Relaxed structures from a DFT study of an N dangling bond (backed by two Si) near the interface of Si3N4 on Si(001)

They can include metastable forms and reference structures, such as a clean host or a free molecule. Learned potentials proposed many of the starting structures, and made any amorphous part.

A periodic cell (H35N144Si326, charge -1), relaxed in HSE06:
505
Lattice="11.5491 11.5491 0 -11.5491 11.5491 0 0.5542 0.4135 28.1478" pbc="T T T"
Si 6.568 8.931 0.032
Si -4.987 8.96 0.032
N 6.869 15.081 0.039
N -0.138 5.009 0.106
N -4.996 10.646 0.121
N 6.545 10.625 0.117
N -0.159 16.533 0.121
H 0.091 5.983 0.257
H 0.067 17.506 0.284
N -7.539 15.494 0.481
N 4.044 15.492 0.474
N -7.39 11.773 0.578
N 4.164 11.775 0.578
Si -1.792 11.962 0.828
Si 9.711 11.996 0.807
Si -1.62 4.545 0.982
Si -1.83 8.462 0.961
Si -1.68 16.064 0.953
Si -1.827 20.018 0.963
Si 2.487 15.008 1.147
Si -5.886 15.329 1.131
Si 2.475 3.462 1.152
Si -8.995 11.521 1.238
Si 2.558 11.518 1.239
Si 5.646 15.351 1.219
Si 2.837 7.718 1.357
Si -5.896 11.428 1.414
Si 5.65 11.405 1.411
Si 2.824 19.272 1.353
Si -6.33 7.84 1.558
Si 5.234 7.82 1.567
Si -1.58 2.36 2.221
Si -1.592 13.904 2.218
Si 2.123 17.207 2.348
Si 2.128 5.659 2.361
Si -1.776 6.382 2.374
Si -1.793 17.913 2.354
Si -5.66 5.81 2.513
Si -1.901 10.18 2.501
Si 9.639 10.198 2.49
Si -5.547 13.486 2.548
Si -5.669 17.327 2.504
Si -9.378 9.641 2.586
Si 2.176 9.636 2.587
Si 5.994 13.461 2.576
Si -9.275 13.353 2.712
Si 2.267 13.352 2.709
Si -5.827 9.687 2.931
Si 5.723 9.675 2.934
Si 0.186 6.057 3.707
Si -3.518 13.702 3.719
Si 8.037 13.707 3.728
Si 0.17 17.597 3.689
Si 0.206 2.145 3.792
Si -3.672 6.048 3.775
Si 0.112 9.873 3.779
Si 0.195 13.695 3.787
Si -3.686 17.601 3.766
Si 0.105 21.43 3.773
Si 3.975 5.776 3.893
Si 3.967 17.32 3.887
Si -3.72 9.843 3.96
Si 7.83 9.846 3.959
Si -7.383 13.478 4.048
Si 4.148 13.477 4.057
Si -7.7 9.739 4.226
Si 3.851 9.734 4.229
Si -3.62 4.076 5.12
Si 0.183 4.108 5.113
Si -3.62 15.625 5.109
Si 0.181 15.656 5.109
Si 0.166 19.467 5.137
Si 0.166 0.223 5.199
Si -3.697 7.883 5.247
Si 0.171 7.922 5.153
Si 7.855 7.88 5.242
Si -3.656 11.819 5.226
Si 0.166 11.772 5.196
Si 7.896 11.817 5.23
Si 3.95 7.697 5.324
Si -7.5 15.474 5.298
Si 4.047 15.475 5.302
Si 3.951 19.249 5.316
Si -7.544 11.678 5.496
Si 4.007 11.671 5.499
Si -1.72 4.057 6.519
Si -1.725 15.605 6.513
Si 2.067 4.031 6.563
Si -5.62 7.836 6.602
Si 2.025 7.847 6.621
Si 5.932 7.838 6.601
Si -1.74 7.858 6.558
Si -1.741 11.726 6.601
Si 9.81 11.727 6.605
Si -5.528 15.578 6.556
Si 2.062 15.582 6.561
Si 6.019 15.579 6.562
Si -1.739 19.407 6.553
Si 2.021 19.394 6.609
Si -5.536 11.733 6.686
Si 6.014 11.734 6.689
Si -9.534 11.752 6.691
Si 2.013 11.752 6.691
Si -1.738 2.149 7.92
Si -1.737 5.947 7.939
Si -1.739 13.699 7.916
Si -1.738 17.495 7.935
Si 2.038 2.155 7.988
Si -5.583 5.93 7.961
Si 2.056 5.93 7.962
Si 5.968 5.929 7.958
Si -9.483 9.766 7.973
Si -5.579 9.755 7.976
Si -1.744 9.768 7.955
Si 2.066 9.769 7.979
Si 5.972 9.754 7.977
Si 9.806 9.765 7.954
Si -5.572 13.696 7.979
Si 2.038 13.704 7.986
Si 5.976 13.696 7.982
Si 2.055 17.482 7.959
Si -3.663 5.947 9.314
Si 0.163 5.932 9.338
Si 4.011 5.956 9.286
Si -3.667 9.739 9.341
Si 7.884 9.738 9.341
Si -7.532 9.773 9.305
Si 4.019 9.774 9.308
Si -7.541 13.704 9.294
Si -3.642 13.7 9.316
Si 0.135 13.7 9.348
Si 4.007 13.704 9.296
Si 7.908 13.7 9.318
Si -3.663 17.496 9.311
Si 0.161 17.481 9.336
Si 4.008 17.506 9.287
Si 0.136 2.15 9.35
Si 0.166 9.746 9.355
Si 0.167 21.294 9.353
Si -7.534 11.734 10.594
Si -3.66 11.733 10.603
Si 0.165 11.726 10.627
Si 4.016 11.735 10.595
Si 7.89 11.733 10.603
Si 11.715 11.724 10.627
Si -3.671 4.067 10.717
Si 0.164 4.061 10.743
Si 3.998 4.07 10.682
Si -3.679 7.819 10.741
Si 0.176 7.817 10.748
Si 4.014 7.845 10.7
Si 7.87 7.817 10.74
Si -3.671 15.615 10.715
Si 0.164 15.61 10.741
Si 3.997 15.62 10.682
Si 0.176 19.365 10.747
Si 4.013 19.395 10.7
Si -5.601 11.772 11.921
Si 5.948 11.772 11.922
Si -1.753 11.673 11.966
Si 9.797 11.673 11.966
Si -9.446 11.754 11.956
Si 2.102 11.754 11.956
Si -5.635 15.634 12.044
Si 5.912 15.635 12.044
Si -1.754 4.073 12.092
Si 2.109 4.079 12.095
Si -5.633 7.829 12.101
Si -1.755 7.784 12.109
Si 2.118 7.83 12.122
Si 5.917 7.828 12.101
Si -1.754 15.621 12.09
Si 2.108 15.628 12.095
Si -1.755 19.333 12.108
Si 2.117 19.379 12.121
Si -5.572 9.87 13.277
Si 2.073 9.857 13.329
Si 5.977 9.87 13.277
Si -1.743 13.61 13.266
Si 9.806 13.609 13.267
Si -5.667 13.675 13.312
Si 5.882 13.675 13.313
Si 2.073 21.405 13.329
Si 2.145 2.103 13.351
Si -1.755 9.76 13.355
Si 9.794 9.759 13.354
Si 2.145 13.652 13.352
Si -1.75 5.918 13.594
Si 2.138 5.93 13.601
Si 5.881 5.912 13.562
Si -1.75 17.467 13.593
Si 2.137 17.479 13.601
Si 5.881 17.462 13.562
Si -3.695 13.572 14.527
Si 7.853 13.572 14.528
Si 0.178 2.025 14.591
Si -7.504 10.02 14.569
Si 4.046 10.021 14.569
Si 0.178 13.574 14.591
Si -3.687 9.74 14.679
Si 7.862 9.741 14.679
Si 0.158 9.78 14.711
Si 0.157 21.328 14.712
Si -7.524 13.742 14.788
Si 4.024 13.742 14.789
Si -3.739 5.846 14.923
Si -3.738 17.395 14.922
Si 0.21 5.924 14.986
Si 0.21 17.472 14.985
Si 4.023 5.922 15.113
Si 4.023 17.471 15.113
Si -3.7 11.724 15.922
Si 7.848 11.725 15.923
Si -7.436 8.219 15.971
Si 4.114 8.22 15.97
Si 0.094 11.727 16.017
Si 11.643 11.726 16.016
Si 0.17 3.79 16.097
Si -3.777 7.869 16.149
Si 7.773 7.87 16.147
Si -7.537 11.828 16.123
Si 4.013 11.829 16.124
Si -3.684 15.288 16.08
Si 0.171 15.338 16.097
Si 7.863 15.288 16.081
Si 0.287 7.98 16.243
Si 0.286 19.528 16.244
Si -7.553 15.354 16.572
Si 3.995 15.354 16.573
H -1.929 9.809 17.118
H 9.618 9.808 17.119
Si -1.752 3.151 17.282
Si -1.805 8.319 17.304
Si -1.862 12.23 17.278
Si 9.687 12.23 17.279
Si -1.75 14.7 17.282
Si -1.806 19.868 17.306
Si 2.353 8.682 17.393
Si -5.521 11.704 17.385
Si 6.028 11.705 17.387
Si -9.558 11.787 17.395
Si 1.991 11.789 17.396
Si 2.352 20.229 17.394
Si -5.648 8.53 17.461
Si 5.903 8.53 17.459
Si -5.38 14.764 17.647
Si 6.168 14.764 17.649
Si 1.813 3.309 17.731
Si 1.812 14.858 17.733
N -5.468 10.133 18.166
N 6.082 10.133 18.166
N -9.439 10.247 18.25
N 2.112 10.248 18.251
N 1.63 1.641 18.472
N 2.771 7.434 18.541
N -5.271 13.102 18.454
N 6.278 13.102 18.457
N 1.631 13.191 18.474
N 2.769 18.982 18.543
N -5.905 7.379 18.736
N 5.647 7.379 18.733
H -5.172 6.682 18.816
H 6.379 6.68 18.811
N -1.74 3.992 18.869
N 1.341 4.522 18.939
H 0.042 7.196 18.881
H -4.731 10.096 18.879
H 6.816 10.095 18.881
N -1.737 15.54 18.869
N -4.896 15.881 18.941
N 6.652 15.881 18.944
N 1.34 16.071 18.941
H 0.04 18.744 18.883
N 4.021 5.098 19.427
Si 4.176 6.832 19.406
N -0.404 9.886 19.428
Si 9.941 11.149 19.393
Si -1.606 11.151 19.392
N 4.02 16.646 19.433
Si 4.173 18.38 19.41
N -0.407 21.433 19.43
Si 1.36 7.336 19.533
Si 1.358 18.884 19.536
Si -1.714 8.714 19.612
Si -1.717 20.262 19.616
Si -3.318 4.065 19.67
Si -3.317 15.613 19.669
Si -0.213 4.242 19.756
Si 1.256 10.151 19.787
Si -0.214 15.789 19.76
Si 1.253 21.698 19.786
Si 0.794 1.365 20.041
Si 0.795 12.915 20.045
N -2.78 10.073 20.115
N 8.767 10.075 20.119
N -0.862 12.415 20.211
N 10.685 12.414 20.212
Si -5.129 13.245 20.215
Si 6.419 13.245 20.219
Si -6.175 15.852 20.188
Si 5.373 15.852 20.191
Si 2.477 4.897 20.26
Si 2.473 16.444 20.265
H -1.48 13.188 20.429
H 10.066 13.19 20.414
N 1.642 8.732 20.542
N 1.642 20.281 20.544
N -3.718 14.173 20.608
N 7.828 14.175 20.613
N 0.51 2.921 20.651
N -6.438 14.258 20.702
N 5.109 14.258 20.705
N 0.516 14.471 20.657
N 1.746 6.334 20.811
N -9.943 11.535 20.798
N 1.609 11.536 20.801
N 1.744 17.882 20.814
H -7.537 10.254 20.88
H 4.011 10.258 20.885
N -2.24 7.76 20.98
H -5.403 8.684 21.028
H 6.141 8.675 21.045
N -2.242 19.311 20.985
N -3.149 5.05 21.081
N -3.147 16.598 21.079
N 4.156 7.17 21.177
N 4.153 18.717 21.182
N -0.594 5.06 21.263
N -0.593 16.608 21.267
Si 2.581 7.723 21.527
N -5.55 12.119 21.5
N 5.999 12.121 21.507
Si 2.578 19.271 21.53
H -5.023 5.79 21.605
Si -3.182 9.219 21.595
Si 8.366 9.22 21.6
H -5.015 17.332 21.605
Si -1.945 6.151 21.683
N -4.908 9.237 21.724
N 6.64 9.238 21.73
N -5.765 16.658 21.656
N 5.783 16.656 21.662
Si -1.946 17.699 21.688
N 3.099 4.378 21.805
N 3.095 15.926 21.811
N -7.547 10.405 21.888
N 4.002 10.408 21.893
Si -0.293 3.483 22.039
Si -0.292 15.031 22.046
Si -3.233 15.137 21.989
Si 8.312 15.141 21.991
Si 4.29 5.704 22.21
Si -8.886 11.479 22.227
Si 2.662 11.479 22.235
Si -6.654 13.345 22.159
Si 4.893 13.347 22.162
Si 4.285 17.25 22.213
Si -5.833 10.582 22.292
Si 5.714 10.583 22.297
N -1.758 2.77 22.371
N -8.371 13.129 22.353
N 3.178 13.129 22.362
N -1.756 14.312 22.368
H 0.056 8.735 22.483
H 0.056 20.303 22.496
Si 2.513 3.111 22.829
H -0.511 11.556 22.816
H 11.03 11.578 22.807
Si 2.509 14.659 22.838
N -0.234 7.945 23.045
N -0.234 19.506 23.048
N 2.415 8.084 23.111
N 2.414 19.628 23.116
N 0.83 3.047 23.21
N -2.564 9.537 23.218
N 8.984 9.544 23.224
N 0.829 14.595 23.22
N -2.266 6.42 23.413
N -2.259 17.968 23.415
N -3.541 15.354 23.691
N 8.011 15.359 23.7
Si -1.723 8.083 23.824
N -9.453 10.846 23.797
N 2.097 10.845 23.804
N -0.652 11.518 23.822
N 10.896 11.536 23.814
N -6.104 13.571 23.816
N 5.448 13.58 23.818
Si -1.725 19.631 23.827
N 4.227 5.948 23.913
Si 1.117 7.424 23.937
N -3.317 12.491 23.852
N 8.23 12.498 23.859
Si -2.433 13.961 23.899
Si 9.119 13.963 23.899
N 4.222 17.492 23.918
Si 1.111 18.976 23.941
N -5.482 10.818 24
N 6.067 10.822 24.005
N 1.381 5.786 24.103
N 1.366 17.336 24.114
Si -2.317 11.077 24.179
Si 9.235 11.084 24.179
H 4.43 7.926 24.259
Si 2.67 9.256 24.311
H 4.428 19.479 24.261
Si 2.667 20.806 24.311
N 3.085 3.519 24.369
Si -4.948 12.425 24.449
Si 6.597 12.429 24.449
N 3.089 15.073 24.375
Si -3.153 5.326 24.48
H 0.623 5.273 24.543
Si -3.15 16.866 24.487
H 0.612 16.827 24.57
N -7.25 8.838 24.696
N 4.303 8.836 24.69
Si 0.454 2.753 24.838
Si 2.849 5.194 24.755
Si 0.802 11.542 24.785
Si 0.439 14.297 24.847
Si 2.833 16.744 24.758
Si 0.804 23.099 24.774
N -4.506 6.289 24.896
N -4.503 17.844 24.874
Si 5.5 5.642 25.023
Si 5.492 17.186 25.024
N -1.255 2.527 25.061
N -1.262 14.066 25.063
Si -7.078 14.336 25.069
Si 4.471 14.338 25.072
N 1.405 8.443 25.316
Si -5.984 9.776 25.291
Si 5.57 9.768 25.292
N 1.405 19.997 25.319
N 1.304 1.49 25.533
N -1.448 8.397 25.546
N 1.302 13.036 25.535
N -1.446 19.963 25.545
N -2.757 10.821 25.835
N 8.809 10.844 25.848
N -6.327 15.69 25.774
N 5.233 15.686 25.794
N 0.408 4.09 25.902
N 0.395 15.629 25.912
N -2.428 4.889 26.012
N -2.435 16.428 26.006
N 0.345 22.274 26.146
Si -1.231 3.73 26.248
N 0.35 10.715 26.161
N -4.956 12.547 26.186
N 6.583 12.555 26.191
N -4.568 8.833 26.286
N 6.988 8.843 26.275
Si 0.114 9.039 26.257
Si -2.729 9.222 26.349
Si 8.822 9.235 26.347
N -7.613 13.273 26.317
N 3.936 13.272 26.314
Si -1.257 15.266 26.264
Si 0.114 20.599 26.256
Si 6.796 7.067 26.442
N 2.829 5.33 26.492
Si -4.781 7.07 26.451
N -6.785 10.582 26.528
N 4.758 10.576 26.524
N 2.812 16.876 26.499
N 5.215 6.511 26.573
N 5.191 18.061 26.569
Si -9.231 13.264 26.945
Si 2.319 13.257 26.942
H 4.038 10.039 26.985
H -7.514 10.052 26.982
Si -3.524 11.942 27.038
Si 8.003 11.93 27.038
Si -6.488 12.186 27.008
Si 5.048 12.175 27.005
Si 4.464 5.05 27.081
Si 4.439 16.605 27.076
Si 1.432 4.569 27.163
Si 1.411 16.107 27.174
H -1.293 3.242 27.627
H -1.301 14.757 27.635
Si -2.961 5.083 27.682
N -3.759 6.581 27.697
Si -3.074 16.564 27.677
N -3.687 18.172 27.651
Si 0.475 11.055 27.845
Si 0.453 22.626 27.826
N 2.057 3.173 27.944
N -2.399 12.768 27.873
N 9.033 12.864 27.913
N 2.075 14.719 27.942
H -3.021 18.868 27.95
N 0.059 9.228 28.022
N -9.509 11.883 28
N 2.062 11.871 27.991
N 0.061 20.806 28.022
H -3.169 7.317 28.072
H 3.005 8.318 28.077
N -2.706 8.998 28.058
N 8.859 9.034 28.055
H 7.761 14.527 28.133
N -4.261 15.51 28.063
H 2.999 19.871 28.072
